Relaxed point defects in ThMgPN (P4/nmm)

Each is one defect in a periodic cell, named by the atoms that it adds and removes. Nearby atoms may have rearranged, and its site needn't be the most stable one. Unless it was free, the lattice is the bulk crystal's, which may come from another functional.

Th in place of one N atom (Mg16N15P16Th17, charge -1), loosely relaxed in r2SCAN:
64
Lattice="-8.2597 -8.2597 0 8.2597 -8.2597 0 0 -8.2597 9.0649" pbc="T T T"
N -0.812 -15.487 0.038
N -2.966 -13.491 0.002
N -0.893 -11.436 0.023
N -2.986 -9.418 0.04
N 1.108 -9.289 0.045
N 5.293 -9.224 0.001
N -0.992 -7.228 0.02
N 1.108 -5.166 0.046
N -2.985 -5.037 0.04
N -0.894 -3.019 0.023
N -5.006 -11.507 0.088
N 3.254 -11.208 0.087
N 3.181 -7.227 0.1
Th 1.166 -11.389 1.145
Th -3.055 -7.228 1.078
Th 1.165 -3.066 1.145
Th -2.898 -11.455 1.233
Th 5.362 -11.259 1.233
Th 1.091 -7.228 1.191
Th 5.286 -7.228 1.206
Th 0.892 -15.486 1.67
P -1.176 -9.436 2.871
P -1.177 -5.019 2.871
P -5.255 -13.455 3.018
P 2.967 -13.457 3
P -5.292 -9.257 3
P 3.004 -9.26 3.018
P -1.095 -17.498 3.089
P -1.096 -13.475 3.088
Mg -1.364 -7.227 4.082
Mg 5.06 -13.428 4.478
Mg -5.264 -11.365 4.485
Mg -1.089 -11.388 4.526
Mg 2.995 -11.349 4.485
Mg 7.171 -11.326 4.526
Mg -3.199 -9.287 4.477
Mg 0.874 -9.335 4.467
Mg 0.874 -5.12 4.467
Mg 0.978 -17.517 4.616
Mg 3.013 -15.487 4.559
Mg -3.225 -13.515 4.563
Mg 0.978 -13.456 4.616
Mg 5.035 -9.199 4.562
Mg -1.126 -15.487 4.677
Mg 2.888 -7.227 4.651
P 0.409 -7.227 5.619
P 5.073 -15.488 6.03
P 5.114 -11.386 5.995
P -3.145 -11.328 5.994
P 0.978 -19.62 6.066
P 0.978 -11.354 6.066
P 0.96 -15.487 6.187
P -3.276 -15.487 6.265
Th -4.822 -18.022 7.809
Th -4.822 -12.953 7.808
Th -0.937 -21.696 7.893
Th -6.254 -15.487 7.879
Th -0.937 -9.279 7.893
Th -0.899 -17.568 7.976
Th 3.202 -17.444 7.958
Th 3.201 -13.53 7.959
Th -0.899 -13.407 7.976
N 1.263 -21.766 8.932
N -6.997 -17.467 8.932

Th in place of one N atom (Mg16N15P16Th17, charge -3), loosely relaxed in r2SCAN:
64
Lattice="-8.2597 -8.2597 0 8.2597 -8.2597 0 0 -8.2597 9.0649" pbc="T T T"
N -3.051 -13.449 0.079
N -5.062 -11.458 0.09
N -0.921 -11.413 0.063
N 3.197 -11.257 0.09
N -3.011 -9.386 0.058
N 1.073 -9.313 0.057
N 5.209 -9.265 0.079
N -1.019 -7.227 0.073
N -3.011 -5.069 0.058
N 1.073 -5.142 0.057
N -0.92 -3.042 0.063
N -1.011 -15.487 0.21
N 3.128 -7.228 0.152
Th -3.086 -7.227 1.078
Th 1.113 -11.365 1.168
Th 1.072 -7.227 1.207
Th 1.113 -3.09 1.168
Th -2.967 -11.442 1.271
Th 5.293 -11.273 1.271
Th 5.188 -7.227 1.286
Th 0.929 -15.487 1.365
P -5.088 -13.303 2.909
P -0.937 -9.553 2.899
P 3.172 -9.411 2.909
P -0.938 -4.902 2.898
P 3.003 -13.453 2.967
P -5.257 -9.262 2.967
P -1.056 -17.519 3.096
P -1.056 -13.455 3.096
Mg -1.129 -7.228 3.713
Mg 3.099 -7.227 4.25
Mg 3.024 -15.487 4.498
Mg 5.195 -13.618 4.482
Mg 3.05 -11.388 4.498
Mg -5.21 -11.327 4.498
Mg -3.064 -9.097 4.481
Mg -0.987 -19.62 4.595
Mg 1.002 -17.509 4.602
Mg 1.002 -13.466 4.602
Mg -3.18 -13.409 4.593
Mg -0.987 -11.354 4.595
Mg 5.079 -9.305 4.593
Mg -1.139 -15.487 4.651
Mg 1.032 -9.103 4.66
Mg 1.032 -5.351 4.659
P 5.164 -11.447 6.031
P -3.096 -11.267 6.031
P -0.349 -7.227 5.973
P 1.058 -19.571 6.095
P -3.263 -15.487 6.148
P 1.059 -11.403 6.096
P 0.907 -15.487 6.155
P 4.738 -15.488 6.274
Th -6.207 -15.487 7.256
Th -4.88 -17.992 7.834
Th -4.88 -12.983 7.834
Th -1.041 -21.721 7.965
Th -0.922 -17.578 7.993
Th 3.17 -17.444 7.972
Th 3.17 -13.531 7.972
Th -0.922 -13.396 7.993
Th -1.041 -9.253 7.965
N 1.216 -21.921 8.82
N -7.044 -17.313 8.82

Th in place of one N atom (Mg16N15P16Th17, charge +2, atomic moments summing to 0.5 μB), loosely relaxed in r2SCAN:
64
Lattice="-8.2597 -8.2597 0 8.2597 -8.2597 0 0 -8.2597 9.0649" pbc="T T T"
N -3.016 -13.455 0.035
N -5.041 -11.44 0.018
N -0.948 -11.411 0.032
N 3.218 -11.274 0.018
N -3.039 -9.34 0.009
N 1.092 -9.297 0.048
N 5.243 -9.259 0.035
N -1.003 -7.227 0.045
N 1.092 -5.157 0.047
N -3.04 -5.115 0.009
N -0.948 -3.044 0.032
N -0.817 -15.487 0.054
N 3.156 -7.227 0.093
Th 1.143 -11.387 1.129
Th -3.03 -7.227 1.1
Th 1.143 -3.067 1.128
Th -2.977 -11.407 1.236
Th 5.282 -11.307 1.236
Th 1.078 -7.227 1.2
Th 5.245 -7.227 1.218
Th 0.804 -15.487 1.833
P -1.164 -9.382 2.914
P -1.164 -5.073 2.913
P 2.983 -13.482 3.019
P -5.168 -13.355 2.952
P 3.091 -9.359 2.952
P -5.277 -9.233 3.019
P -1.07 -17.521 3.089
P -1.07 -13.452 3.089
Mg -1.233 -7.227 4.252
Mg 0.963 -9.378 4.365
Mg 3.057 -7.227 4.391
Mg 0.963 -5.076 4.364
Mg -3.171 -13.467 4.543
Mg 5.082 -13.443 4.503
Mg -1.071 -11.371 4.532
Mg 3.033 -11.394 4.487
Mg -5.226 -11.321 4.487
Mg 7.188 -11.344 4.532
Mg -3.178 -9.272 4.503
Mg 5.089 -9.248 4.543
Mg 3.025 -15.487 4.618
Mg 0.984 -17.525 4.652
Mg -1.125 -15.487 4.69
Mg 0.984 -13.449 4.652
P 0.801 -7.227 5.54
P 5.139 -11.404 6.026
P -3.12 -11.31 6.026
P 1.003 -19.645 6.058
P 5.142 -15.487 6.061
P 1.004 -11.329 6.058
P -3.329 -15.487 6.168
P 0.978 -15.487 6.223
Th -4.809 -17.978 7.74
Th -4.809 -12.997 7.74
Th -1.075 -21.636 7.914
Th -1.075 -9.338 7.914
Th -0.915 -17.563 7.97
Th 3.165 -17.459 7.955
Th 3.165 -13.515 7.955
Th -0.915 -13.411 7.97
Th -6.597 -15.488 8.113
N 1.216 -21.721 8.917
N -7.043 -17.514 8.917

Th in place of one N atom (Mg16N15P16Th17, charge +4, atomic moments summing to 0.5 μB), relaxed in r2SCAN:
64
Lattice="-8.2597 -8.2597 0 8.2597 -8.2597 0 0 -8.2597 9.0649" pbc="T T T"
N -3.021 -13.458 0.027
N -5.051 -11.439 0.013
N -0.958 -11.405 0.03
N 3.208 -11.276 0.013
N -3.055 -9.321 0.01
N 5.239 -9.256 0.027
N -1 -7.227 0.048
N -3.055 -5.133 0.01
N -0.958 -3.05 0.03
N -0.806 -15.487 0.058
N 1.088 -9.3 0.052
N 3.158 -7.228 0.083
N 1.089 -5.155 0.052
Th 1.13 -11.378 1.127
Th -3.007 -7.227 1.107
Th 1.13 -3.077 1.127
Th -2.991 -11.405 1.23
Th 5.269 -11.31 1.23
Th 1.081 -7.228 1.198
Th 5.243 -7.228 1.184
Th 0.815 -15.487 1.831
P -1.163 -9.381 2.911
P -1.163 -5.075 2.91
P 2.984 -13.481 3.017
P -5.14 -13.366 2.957
P 3.119 -9.348 2.957
P -5.276 -9.233 3.016
P -1.067 -17.5 3.09
P -1.067 -13.474 3.09
Mg 0.971 -9.378 4.347
Mg -1.233 -7.227 4.262
Mg 0.971 -5.076 4.346
Mg 3.053 -7.227 4.393
Mg 5.087 -13.432 4.509
Mg -1.063 -11.365 4.541
Mg 3.044 -11.392 4.494
Mg -5.215 -11.322 4.494
Mg 7.197 -11.35 4.54
Mg -3.173 -9.283 4.509
Mg 3.034 -15.487 4.623
Mg -3.158 -13.432 4.557
Mg 5.102 -9.282 4.558
Mg 0.996 -17.526 4.661
Mg -1.087 -15.487 4.73
Mg 0.996 -13.447 4.661
P 0.813 -7.227 5.495
P 5.153 -15.487 6.048
P 5.149 -11.396 6.049
P -3.11 -11.318 6.049
P 1.008 -19.65 6.05
P -3.298 -15.487 6.136
P 1.008 -11.323 6.051
P 0.996 -15.487 6.234
Th -4.837 -17.972 7.764
Th -4.838 -13.003 7.764
Th -1.089 -21.611 7.905
Th -1.09 -9.364 7.905
Th -0.918 -17.558 7.972
Th 3.149 -17.457 7.954
Th 3.149 -13.517 7.954
Th -0.918 -13.416 7.971
Th -6.695 -15.487 8.068
N 1.209 -21.729 8.929
N -7.051 -17.506 8.928

Th in place of one N atom (Mg16N15P16Th17, charge +6, atomic moments summing to 0.5 μB), loosely relaxed in r2SCAN:
64
Lattice="-8.2597 -8.2597 0 8.2597 -8.2597 0 0 -8.2597 9.0649" pbc="T T T"
N -3.004 -13.479 0.028
N -5.035 -11.473 0.003
N -0.94 -11.417 0.029
N 3.225 -11.242 0.003
N 1.096 -9.296 0.023
N 5.255 -9.236 0.028
N -0.993 -7.227 0.012
N 1.096 -5.159 0.023
N -0.941 -3.038 0.029
N -0.753 -15.487 0.116
N 3.152 -7.227 0.072
Th 1.154 -11.349 1.117
Th -2.952 -7.227 1.079
Th 1.154 -3.106 1.117
Th -2.979 -11.413 1.211
Th 5.281 -11.301 1.211
Th 1.077 -7.227 1.181
Th 5.174 -7.227 1.211
Th 0.628 -15.487 1.9
P -1.13 -9.362 2.899
P -1.13 -5.093 2.9
P 2.947 -13.494 2.976
P -5.171 -13.404 2.971
P 3.089 -9.311 2.971
P -5.312 -9.22 2.976
P -1.102 -17.466 3.141
P -1.102 -13.508 3.14
Mg -1.211 -7.227 4.293
Mg 3.028 -11.401 4.445
Mg -5.231 -11.313 4.445
Mg 0.965 -9.356 4.393
Mg 0.966 -5.099 4.393
Mg 5.083 -13.452 4.456
Mg 7.198 -11.37 4.537
Mg -1.061 -11.344 4.537
Mg -3.177 -9.263 4.456
Mg 3.01 -7.227 4.452
Mg 3.046 -15.487 4.585
Mg -3.204 -13.425 4.573
Mg 5.055 -9.289 4.573
Mg 0.996 -17.553 4.669
Mg 0.996 -13.421 4.67
Mg -1.167 -15.487 4.849
P 0.772 -7.227 5.684
P 5.143 -15.488 6.033
P 5.148 -11.438 6.013
P -3.111 -11.276 6.013
P 1.014 -19.652 6.057
P 1.014 -11.321 6.057
P -3.375 -15.487 6.213
P 0.996 -15.487 6.162
Th -4.823 -18.068 7.693
Th -4.824 -12.906 7.693
Th -1.054 -21.639 7.912
Th 3.17 -17.437 7.928
Th 3.17 -13.537 7.928
Th -1.054 -9.335 7.912
Th -0.908 -17.585 7.957
Th -0.908 -13.39 7.957
Th -6.495 -15.487 8.186
N 1.263 -21.744 8.917
N -6.996 -17.49 8.916
N -3.064 -17.59 9.043
N -3.064 -13.384 9.044

Th in place of one N atom (Mg16N15P16Th17, charge -2, atomic moments summing to 0.2 μB), loosely relaxed in r2SCAN:
64
Lattice="-8.2597 -8.2597 0 8.2597 -8.2597 0 0 -8.2597 9.0649" pbc="T T T"
N -1.01 -7.228 0.043
N -3.046 -13.45 0.064
N -5.065 -11.464 0.098
N -0.917 -11.418 0.062
N 3.195 -11.251 0.099
N -3.008 -9.376 0.05
N 1.076 -9.304 0.051
N 5.214 -9.265 0.064
N 3.124 -7.228 0.122
N 1.076 -5.151 0.051
N -3.008 -5.079 0.05
N -0.917 -3.037 0.062
N -1.009 -15.487 0.212
Th -3.066 -7.227 1.066
Th 1.113 -11.352 1.174
Th 1.074 -7.227 1.211
Th 1.113 -3.103 1.174
Th 0.945 -15.487 1.342
Th -2.965 -11.441 1.265
Th 5.295 -11.273 1.265
Th 5.189 -7.228 1.274
P -5.103 -13.319 2.906
P -0.984 -9.519 2.909
P 3.157 -9.395 2.907
P -0.983 -4.936 2.908
P 3.011 -13.445 2.984
P -5.25 -9.27 2.983
P -1.054 -17.523 3.093
P -1.054 -13.451 3.093
Mg -1.146 -7.228 3.776
Mg 3.109 -7.227 4.253
Mg 3.004 -15.487 4.513
Mg 5.17 -13.55 4.513
Mg 3.043 -11.368 4.507
Mg -5.216 -11.346 4.506
Mg -3.09 -9.165 4.512
Mg -0.993 -19.623 4.595
Mg 0.999 -17.528 4.61
Mg -3.18 -13.415 4.587
Mg 1 -13.446 4.61
Mg -0.993 -11.351 4.596
Mg 5.08 -9.298 4.587
Mg -1.138 -15.487 4.657
Mg 1.036 -9.116 4.677
Mg 1.036 -5.338 4.676
P 5.162 -11.425 6.039
P -3.097 -11.289 6.039
P -0.305 -7.227 5.98
P 1.051 -19.581 6.098
P -3.261 -15.487 6.141
P 0.928 -15.487 6.131
P 1.051 -11.393 6.099
P 4.794 -15.487 6.199
Th -6.206 -15.487 7.235
Th -4.883 -18 7.837
Th -4.883 -12.974 7.837
Th -1.029 -21.729 7.957
Th -0.922 -17.589 7.983
Th 3.172 -17.452 7.965
Th 3.172 -13.523 7.965
Th -0.922 -13.385 7.983
Th -1.029 -9.246 7.957
N 1.217 -21.918 8.841
N -7.043 -17.316 8.841

Th in place of one P atom (Mg16N16P15Th17, charge +1, atomic moments summing to 1.1 μB), relaxed in r2SCAN:
64
Lattice="-8.2597 -8.2597 0 8.2597 -8.2597 0 0 -8.2597 9.0649" pbc="T T T"
N -1.071 -15.466 0.036
N -3.108 -13.376 0.02
N 1.001 -13.392 0.033
N -1.08 -11.351 0.012
N -5.174 -11.306 0.045
N 3.061 -11.335 0.027
N -7.256 -9.276 0.019
N -3.152 -9.286 0.041
N 5.13 -9.266 0.022
N -5.187 -7.208 0.02
N -3.181 -5.099 0.063
N -1.105 -3.023 0.059
Th 0.981 -11.264 1.068
Th -3.112 -7.2 1.128
Th 5.054 -7.19 1.071
Th 0.991 -3.101 1.125
Th 1.008 -15.473 1.177
Th -3.13 -11.333 1.224
Th 5.08 -11.28 1.233
Th 0.965 -7.183 1.166
P -0.999 -17.666 2.944
P 3.205 -13.463 2.947
P -1.062 -13.365 2.876
P -5.134 -13.492 2.976
P -5.121 -9.309 2.984
P -0.953 -9.307 2.973
P 3.13 -9.315 3
P -0.951 -5.232 2.982
Mg -0.97 -15.517 4.315
Mg 1.069 -13.484 4.323
Mg -3.015 -17.586 4.501
Mg -5.085 -15.532 4.546
Mg -3.043 -13.451 4.495
Mg 5.228 -13.505 4.503
Mg -5.157 -11.379 4.48
Mg -0.989 -11.393 4.495
Mg 3.136 -11.433 4.495
Mg 7.311 -11.417 4.507
Mg 1.09 -9.354 4.543
Mg -3.057 -9.279 4.487
Mg -0.942 -7.279 4.54
Mg 1.1 -5.239 4.538
Mg 1.066 -17.532 4.601
Mg 3.085 -15.515 4.627
P 1.087 -19.726 6.048
P -2.937 -15.5 6.009
P 1.061 -11.504 6.015
P -3.073 -11.367 6.003
P 5.21 -11.401 6.014
P 5.293 -15.524 6.054
P 1.128 -7.307 6.077
Th 0.832 -15.295 7.11
Th 3.194 -17.655 7.831
Th -1.238 -17.686 7.872
Th -1.286 -13.179 7.947
Th 3.225 -13.225 7.877
Th -1.04 -21.687 7.951
Th -5.219 -17.507 7.966
Th -5.239 -13.401 7.961
Th -1.06 -9.222 7.96
N 0.975 -17.447 8.787
N 2.996 -15.441 8.786
N -1.038 -15.439 8.944
N 0.972 -13.42 8.936

Th in place of one P atom (Mg16N16P15Th17, charge +3, atomic moments summing to 1.1 μB), loosely relaxed in r2SCAN:
64
Lattice="-8.2597 -8.2597 0 8.2597 -8.2597 0 0 -8.2597 9.0649" pbc="T T T"
N -3.108 -13.4 0.028
N 1.007 -13.403 0.021
N -1.085 -11.381 0.042
N 3.088 -11.363 0.036
N -5.169 -11.345 0.038
N 5.154 -9.306 0.031
N -5.175 -7.224 0.015
N 7.193 -7.223 0.027
N -1.082 -3.066 0.046
N 1.009 -1.043 0.021
N -3.155 -9.319 0.06
N -3.153 -5.13 0.057
Th 1.001 -11.3 1.087
Th -3.098 -7.223 1.126
Th 5.062 -7.222 1.073
Th 1.004 -3.141 1.095
Th 1.013 -15.483 1.161
Th -3.137 -11.374 1.25
Th 5.12 -11.333 1.243
Th 0.991 -7.211 1.255
P -1.034 -17.622 2.922
P -1.036 -13.358 2.918
P -5.162 -13.463 2.989
P 3.164 -13.433 2.958
P -5.097 -9.29 2.957
P -0.956 -9.257 2.978
P 3.1 -9.26 2.99
P -0.957 -5.201 2.979
Mg -1.005 -15.489 4.293
Mg 1.063 -17.549 4.374
Mg 1.061 -13.43 4.369
Mg -0.988 -19.629 4.502
Mg -3.05 -17.551 4.501
Mg 3.117 -15.491 4.499
Mg 5.206 -13.458 4.505
Mg -3.05 -13.428 4.5
Mg -0.989 -11.351 4.499
Mg 3.114 -11.376 4.495
Mg -5.146 -11.346 4.493
Mg -3.054 -9.263 4.502
Mg -5.104 -15.491 4.566
Mg -7.185 -13.424 4.562
Mg 1.075 -9.298 4.559
Mg -0.976 -7.231 4.561
P 1.06 -19.539 6.027
P -2.913 -15.488 6.017
P 5.198 -15.491 6.049
P -3.069 -11.352 6.01
P 1.057 -11.447 6.028
P 5.191 -11.367 6.011
P 1.098 -7.232 6.097
Th 0.862 -15.493 7.294
Th 3.263 -17.728 7.84
Th 3.254 -13.242 7.842
Th -1.277 -17.751 7.906
Th -1.271 -13.213 7.913
Th -1.04 -21.713 7.958
Th -5.219 -17.535 7.97
Th -5.218 -13.432 7.97
Th -1.039 -9.254 7.962
N 0.997 -17.476 8.797
N 2.992 -15.483 8.785
N 0.997 -13.49 8.83
N -1.013 -15.482 8.924

Th in place of one P atom (Mg16N16P15Th17, charge +5), loosely relaxed in r2SCAN:
64
Lattice="-8.2597 -8.2597 0 8.2597 -8.2597 0 0 -8.2597 9.0649" pbc="T T T"
N -3.091 -13.375 0.025
N 1.017 -13.396 0.032
N 3.118 -11.382 0.044
N -5.145 -11.325 0.049
N -1.062 -11.34 0.04
N 5.174 -9.334 0.024
N -5.174 -7.224 0.042
N 7.193 -7.224 0.014
N -1.058 -3.108 0.043
N 1.017 -1.049 0.035
N -3.132 -9.303 0.062
N -3.128 -5.147 0.062
Th 1.025 -11.309 1.101
Th 5.091 -7.225 1.059
Th 1.025 -3.132 1.113
Th 0.997 -15.481 1.179
Th -3.119 -7.225 1.162
Th 5.163 -11.361 1.261
Th -3.097 -11.349 1.263
Th 0.805 -7.198 1.496
P -5.13 -9.305 2.95
P -1.041 -17.591 2.954
P -5.2 -13.467 2.968
P -1.041 -13.384 2.952
P 3.13 -13.409 2.95
P -0.983 -9.248 3
P 3.06 -9.247 2.966
P -0.986 -5.202 3.004
Mg 1.044 -17.562 4.394
Mg -1.028 -15.487 4.388
Mg 3.11 -15.488 4.383
Mg 1.044 -13.412 4.395
Mg -1.003 -19.608 4.525
Mg -3.085 -13.442 4.494
Mg 5.163 -13.436 4.514
Mg -5.167 -11.365 4.483
Mg -1.001 -11.364 4.52
Mg 3.092 -11.348 4.483
Mg -3.093 -9.278 4.507
Mg 5.173 -9.272 4.493
Mg -5.141 -15.487 4.561
Mg -7.204 -13.414 4.588
Mg 1.056 -9.299 4.582
Mg -1.038 -7.228 4.618
P 1.059 -19.539 6.048
P -2.995 -15.486 6.048
P 5.086 -15.489 6.037
P -3.083 -11.367 6.01
P 5.173 -11.347 6.014
P 1.058 -11.436 6.051
P 1.053 -7.228 6.11
Th 1.173 -15.5 7.585
Th 3.356 -17.852 7.823
Th 3.34 -13.122 7.834
Th -1.272 -17.717 7.898
Th -1.259 -13.253 7.906
Th -1.006 -21.691 7.959
Th -5.207 -17.505 7.968
Th -5.203 -13.464 7.967
Th -1.002 -9.277 7.958
N 3.075 -15.486 8.679
N 1.026 -17.45 8.784
N 1.026 -13.527 8.824
N -0.96 -15.484 9.003

Th in place of one P atom (Mg16N16P15Th17, charge +7), loosely relaxed in r2SCAN:
64
Lattice="-8.2597 -8.2597 0 8.2597 -8.2597 0 0 -8.2597 9.0649" pbc="T T T"
N -3.085 -13.382 0.028
N 1.029 -13.383 0.015
N 3.141 -11.385 0.042
N -1.054 -11.334 0.035
N -7.232 -9.311 0.033
N 5.202 -9.338 0.028
N -5.161 -7.222 0.035
N 7.202 -7.223 -0.001
N -1.034 -3.116 0.048
N -5.143 -11.323 0.062
N -3.134 -9.306 0.062
N -3.109 -5.152 0.056
Th 5.124 -7.232 1.048
Th 1.043 -11.292 1.063
Th -3.094 -7.229 1.143
Th 1.038 -3.125 1.116
Th 1.009 -15.47 1.153
Th 5.185 -11.376 1.254
Th -3.085 -11.348 1.253
Th 0.826 -7.106 1.498
P -1.061 -17.562 2.948
P -1.056 -13.417 2.946
P 3.112 -13.415 2.94
P -5.151 -9.302 2.937
P 3.042 -9.252 2.949
P -5.22 -13.453 2.97
P -1.008 -9.25 2.984
P -1.013 -5.189 3.01
Mg 1.032 -17.679 4.286
Mg -1.17 -15.49 4.31
Mg 3.218 -15.49 4.275
Mg 1.035 -13.295 4.295
Mg -1.04 -19.606 4.539
Mg -3.117 -13.433 4.508
Mg 5.152 -13.412 4.535
Mg -5.162 -11.376 4.497
Mg -1.028 -11.357 4.518
Mg 3.09 -11.33 4.489
Mg -3.092 -9.304 4.509
Mg 5.129 -9.284 4.498
Mg 3.091 -7.229 4.541
Mg -7.227 -13.405 4.599
Mg 1.033 -9.301 4.563
Mg -1.048 -7.232 4.6
P 1.041 -19.493 6.04
P -3.004 -15.488 6.047
P 5.022 -15.495 6.038
P 1.04 -11.472 6.045
P -3.082 -11.378 6.016
P 5.155 -11.339 6.028
P 1.031 -7.23 6.104
Th 1.23 -15.569 7.504
Th 3.415 -17.882 7.799
Th 3.335 -13.115 7.844
Th -0.996 -21.687 7.95
Th -1.293 -17.714 7.878
Th -1.226 -13.275 7.911
Th -0.974 -9.286 7.948
Th -5.201 -17.501 7.96
Th -5.181 -13.474 7.955
N 3.065 -15.498 8.624
N 1.056 -17.433 8.674
N 1.054 -13.59 8.863
N -0.933 -15.492 8.971

Th in place of one P atom (Mg16N16P15Th17, charge -1, atomic moments summing to 1.1 μB), loosely relaxed in r2SCAN:
64
Lattice="-8.2597 -8.2597 0 8.2597 -8.2597 0 0 -8.2597 9.0649" pbc="T T T"
N -1.006 -15.486 0.025
N -3.017 -13.381 0.041
N 1.061 -13.425 0.031
N -0.985 -11.368 0.032
N 3.161 -11.419 0.039
N -5.099 -11.293 0.04
N -7.198 -9.286 0.032
N 5.243 -9.331 0.041
N -5.126 -7.226 0.045
N -0.985 -3.084 0.032
Th 1.084 -11.339 1.118
Th -2.986 -7.225 1.068
Th 1.079 -7.225 1.104
Th 5.16 -7.226 1.117
Th 1.084 -3.112 1.119
Th 1.046 -15.485 1.199
Th 5.238 -11.397 1.209
Th -3.021 -11.314 1.208
P 3.087 -13.304 2.877
P -5.173 -9.411 2.879
P -1.097 -17.602 2.962
P -5.239 -13.46 2.978
P -1.098 -13.373 2.961
P -1.113 -9.254 2.99
P 3.02 -9.256 2.978
P -1.113 -5.201 2.99
Mg 2.971 -15.488 4.236
Mg -3.121 -13.471 4.484
Mg 5.029 -13.421 4.511
Mg -5.25 -11.388 4.512
Mg 7.194 -11.366 4.5
Mg -1.066 -11.35 4.5
Mg 3.009 -11.328 4.512
Mg -3.23 -9.295 4.511
Mg 0.951 -9.247 4.508
Mg 5.139 -9.245 4.483
Mg 3.015 -7.229 4.545
Mg 0.951 -5.209 4.508
Mg 1.001 -17.535 4.564
Mg 1.001 -13.44 4.562
Mg -1.168 -7.228 4.567
Mg -0.926 -15.487 4.679
P 0.97 -19.73 6.039
P -3.217 -15.489 6.042
P 4.94 -15.487 6.005
P -3.147 -11.381 6.012
P 5.112 -11.335 6.012
P 0.97 -11.247 6.039
P 0.924 -7.229 6.061
Th 1.412 -15.486 6.962
Th 3.309 -17.754 7.917
Th -1.072 -17.672 7.852
Th -1.071 -13.298 7.853
Th 3.309 -13.217 7.918
Th -0.954 -21.689 7.961
Th -5.137 -17.508 7.953
Th -5.137 -13.463 7.952
Th -0.954 -9.282 7.961
N -0.919 -15.485 8.841
N 1.089 -17.53 8.891
N 1.089 -13.441 8.894
N 3.124 -15.485 8.966
N -3.063 -17.542 9.061
N -3.063 -13.429 9.061

Th in place of one P atom (Mg16N16P15Th17, charge +2, atomic moments summing to 1.6 μB), loosely relaxed in r2SCAN:
64
Lattice="-8.2597 -8.2597 0 8.2597 -8.2597 0 0 -8.2597 9.0649" pbc="T T T"
N -1.05 -15.485 0.023
N -3.071 -13.389 0.047
N 1.019 -13.412 0.023
N -1.061 -11.361 0.029
N 3.112 -11.377 0.036
N -5.147 -11.331 0.039
N -3.139 -9.3 0.048
N 5.186 -9.32 0.047
N -5.175 -7.226 0.028
N -3.141 -5.149 0.047
N -1.064 -3.087 0.031
N 1.019 -1.039 0.022
Th 1.016 -11.293 1.075
Th -3.09 -7.224 1.125
Th 5.097 -7.224 1.098
Th 1.015 -3.155 1.077
Th 1.014 -15.485 1.181
Th -3.102 -11.351 1.236
Th 5.155 -11.357 1.238
Th 0.992 -7.224 1.207
P -1.085 -17.583 2.94
P -1.087 -13.394 2.937
P 3.164 -13.434 2.949
P -5.199 -13.438 2.977
P -5.098 -9.284 2.953
P -0.972 -9.279 2.977
P 3.061 -9.281 2.977
P -0.97 -5.18 2.976
Mg 1.031 -17.495 4.369
Mg 1.032 -13.483 4.359
Mg -1.006 -19.592 4.497
Mg -1.06 -15.488 4.468
Mg 3.141 -15.487 4.488
Mg -3.116 -13.437 4.506
Mg 5.208 -13.45 4.503
Mg -1.007 -11.388 4.497
Mg 3.092 -11.399 4.484
Mg -5.169 -11.321 4.484
Mg -3.053 -9.267 4.506
Mg 5.144 -9.281 4.507
Mg -0.98 -7.229 4.537
Mg 3.079 -7.229 4.532
Mg -7.208 -13.4 4.563
Mg 1.051 -9.321 4.563
P 1.051 -19.506 6.02
P -3.12 -15.488 6.04
P 5.227 -15.487 6.046
P 1.051 -11.482 6.018
P -3.088 -11.353 6.01
P 5.172 -11.366 6.01
P 1.054 -7.232 6.087
Th 1.064 -15.476 7.224
Th -1.239 -17.703 7.877
Th 3.291 -17.733 7.88
Th -1.24 -13.264 7.881
Th 3.293 -13.233 7.886
Th -1.02 -21.703 7.96
Th -5.198 -17.522 7.962
Th -5.2 -13.447 7.962
Th -1.022 -9.266 7.96
N 1.022 -17.477 8.828
N 3.066 -15.484 8.831
N 1.022 -13.49 8.838
N -1.004 -15.484 8.884

Th in place of one P atom (Mg16N16P15Th17, charge +4, atomic moments summing to 0.4 μB), loosely relaxed in r2SCAN:
64
Lattice="-8.2597 -8.2597 0 8.2597 -8.2597 0 0 -8.2597 9.0649" pbc="T T T"
N -3.103 -13.39 0.021
N 1.011 -13.4 0.032
N -1.079 -11.356 0.028
N 3.102 -11.367 0.028
N -5.159 -11.34 0.032
N 5.159 -9.319 0.021
N -5.182 -7.224 0.041
N 7.19 -7.225 0.029
N -1.077 -3.093 0.032
N 1.011 -1.048 0.033
N -3.146 -9.312 0.064
N -3.144 -5.138 0.066
Th 1.013 -11.302 1.086
Th 5.078 -7.226 1.06
Th 1.013 -3.14 1.097
Th 0.998 -15.483 1.19
Th 5.135 -11.342 1.249
Th -3.127 -7.226 1.171
Th -3.124 -11.366 1.25
Th 0.857 -7.212 1.436
P -1.031 -17.578 2.955
P -5.188 -13.463 2.964
P 3.149 -13.451 2.981
P -1.035 -13.394 2.951
P -5.109 -9.269 2.977
P -0.953 -9.252 2.982
P 3.071 -9.25 2.963
P -0.955 -5.2 2.984
Mg 1.059 -17.521 4.427
Mg 1.053 -13.452 4.419
Mg -0.986 -19.602 4.506
Mg -3.079 -17.527 4.497
Mg -1.018 -15.486 4.454
Mg 5.208 -13.46 4.516
Mg -3.078 -13.446 4.498
Mg -0.986 -11.37 4.503
Mg 3.101 -11.371 4.478
Mg -5.157 -11.343 4.48
Mg -3.05 -9.255 4.514
Mg -5.136 -15.487 4.558
Mg 3.134 -15.492 4.569
Mg -7.188 -13.407 4.581
Mg 1.072 -9.307 4.58
Mg -0.975 -7.227 4.591
P 1.063 -19.539 6.045
P -3.072 -11.359 6.002
P 1.063 -11.44 6.045
P 5.184 -11.355 6.002
P -3.035 -15.486 6.063
P 5.251 -15.487 6.073
P 1.088 -7.228 6.108
Th 1.029 -15.486 7.52
Th 3.324 -17.792 7.81
Th 3.315 -13.176 7.823
Th -1.018 -21.71 7.948
Th -1.295 -17.734 7.898
Th -1.284 -13.239 7.907
Th -1.016 -9.26 7.949
Th -5.217 -17.508 7.962
Th -5.214 -13.46 7.962
N 3.019 -15.483 8.656
N 0.997 -17.454 8.786
N 0.999 -13.512 8.819
N -0.998 -15.486 9.009
